Relaxed structures: Sb(0001) on MoC(10−11) (tungsten carbide structure)

The metal film is strained to fit the substrate, and the learned potential PET-MAD placed it. DFT then relaxed the substrate's upper half and the film's two nearest planes, with the rest of the film rigid.

The substrate's slab alone (45 C and 45 Mo atoms), relaxed in r2SCAN+rVV10:
90
Lattice="3.1309 -8.1363 0 10.05 5.4242 0 0 0 30.361" pbc="T T F"
C 3.091 -5.038 5.5
C 7.137 -5.038 5.5
C 2.048 -2.326 5.5
C 6.093 -2.326 5.5
C 10.139 -2.326 5.5
C 1.004 0.386 5.5
C 5.05 0.386 5.5
C 9.096 0.386 5.5
C 8.052 3.098 5.5
Mo 5.259 -4.204 5.747
Mo 9.305 -4.204 5.747
Mo 4.215 -1.492 5.747
Mo 8.261 -1.492 5.747
Mo 12.307 -1.492 5.747
Mo 3.172 1.22 5.747
Mo 7.218 1.22 5.747
Mo 11.263 1.22 5.747
Mo 10.22 3.932 5.747
C 5.309 -5.742 7.317
C 4.266 -3.03 7.317
C 8.312 -3.03 7.317
C 12.357 -3.029 7.317
C 3.222 -0.317 7.317
C 7.268 -0.317 7.317
C 11.314 -0.317 7.317
C 6.224 2.395 7.317
C 10.27 2.395 7.317
Mo 3.265 -4.971 7.6
Mo 7.311 -4.971 7.6
Mo 2.221 -2.259 7.6
Mo 6.267 -2.259 7.6
Mo 10.313 -2.259 7.6
Mo 1.178 0.453 7.6
Mo 5.224 0.453 7.6
Mo 9.269 0.453 7.6
Mo 8.226 3.165 7.6
C 3.324 -6.505 9.179
C 2.28 -3.793 9.179
C 6.326 -3.793 9.179
C 10.372 -3.793 9.179
C 1.237 -1.081 9.179
C 5.283 -1.081 9.179
C 9.328 -1.081 9.179
C 4.239 1.631 9.179
C 8.285 1.631 9.179
Mo 5.365 -5.72 9.493
Mo 4.322 -3.007 9.493
Mo 8.367 -3.007 9.493
Mo 12.413 -3.007 9.493
Mo 3.278 -0.295 9.493
Mo 7.324 -0.295 9.493
Mo 11.37 -0.295 9.493
Mo 6.28 2.417 9.493
Mo 10.326 2.417 9.493
C 4.375 -4.543 11.086
C 8.421 -4.543 11.086
C 3.331 -1.831 11.086
C 7.377 -1.831 11.086
C 11.423 -1.831 11.086
C 2.288 0.881 11.086
C 6.333 0.881 11.086
C 10.379 0.881 11.086
C 9.336 3.593 11.086
Mo 3.389 -6.479 11.363
Mo 2.345 -3.767 11.363
Mo 6.391 -3.767 11.363
Mo 10.437 -3.767 11.363
Mo 1.301 -1.055 11.363
Mo 5.347 -1.055 11.363
Mo 9.393 -1.055 11.363
Mo 4.303 1.657 11.363
Mo 8.349 1.657 11.363
C 2.401 -5.304 12.943
C 6.446 -5.304 12.943
C 1.357 -2.592 12.943
C 5.403 -2.592 12.943
C 9.448 -2.592 12.943
C 0.313 0.121 12.943
C 4.359 0.121 12.943
C 8.405 0.121 12.943
C 7.361 2.833 12.943
Mo 4.449 -4.514 13.156
Mo 8.495 -4.514 13.156
Mo 3.405 -1.802 13.156
Mo 7.451 -1.802 13.156
Mo 11.497 -1.802 13.156
Mo 2.362 0.91 13.156
Mo 6.407 0.91 13.156
Mo 10.453 0.91 13.156
Mo 9.41 3.622 13.156

The strained film alone (36 Sb atoms), relaxed in r2SCAN+rVV10:
36
Lattice="3.1309 -8.1363 0 10.05 5.4242 0 0 0 30.361" pbc="T T F"
Sb 5.363 -5.894 15.401
Sb 8.191 -2.73 15.401
Sb 3.797 -1.826 15.401
Sb 11.019 0.434 15.401
Sb 6.626 1.338 15.401
Sb 9.454 4.502 15.401
Sb 7.774 -5.173 16.9
Sb 3.38 -4.269 16.9
Sb 10.602 -2.009 16.9
Sb 6.208 -1.104 16.9
Sb 1.815 -0.2 16.9
Sb 9.037 2.06 16.9
Sb 3.022 -6.794 19.197
Sb 5.85 -3.63 19.197
Sb 1.457 -2.726 19.197
Sb 8.678 -0.466 19.197
Sb 4.285 0.438 19.197
Sb 7.113 3.602 19.197
Sb 5.429 -6.041 20.707
Sb 8.257 -2.876 20.707
Sb 3.864 -1.972 20.707
Sb 11.086 0.288 20.707
Sb 6.692 1.192 20.707
Sb 9.52 4.356 20.707
Sb 7.837 -5.287 22.978
Sb 3.443 -4.383 22.978
Sb 10.665 -2.123 22.978
Sb 6.271 -1.219 22.978
Sb 1.877 -0.315 22.978
Sb 9.099 1.945 22.978
Sb 3.022 -6.794 24.489
Sb 5.85 -3.63 24.489
Sb 1.457 -2.726 24.489
Sb 8.678 -0.466 24.489
Sb 4.285 0.438 24.489
Sb 7.113 3.602 24.489
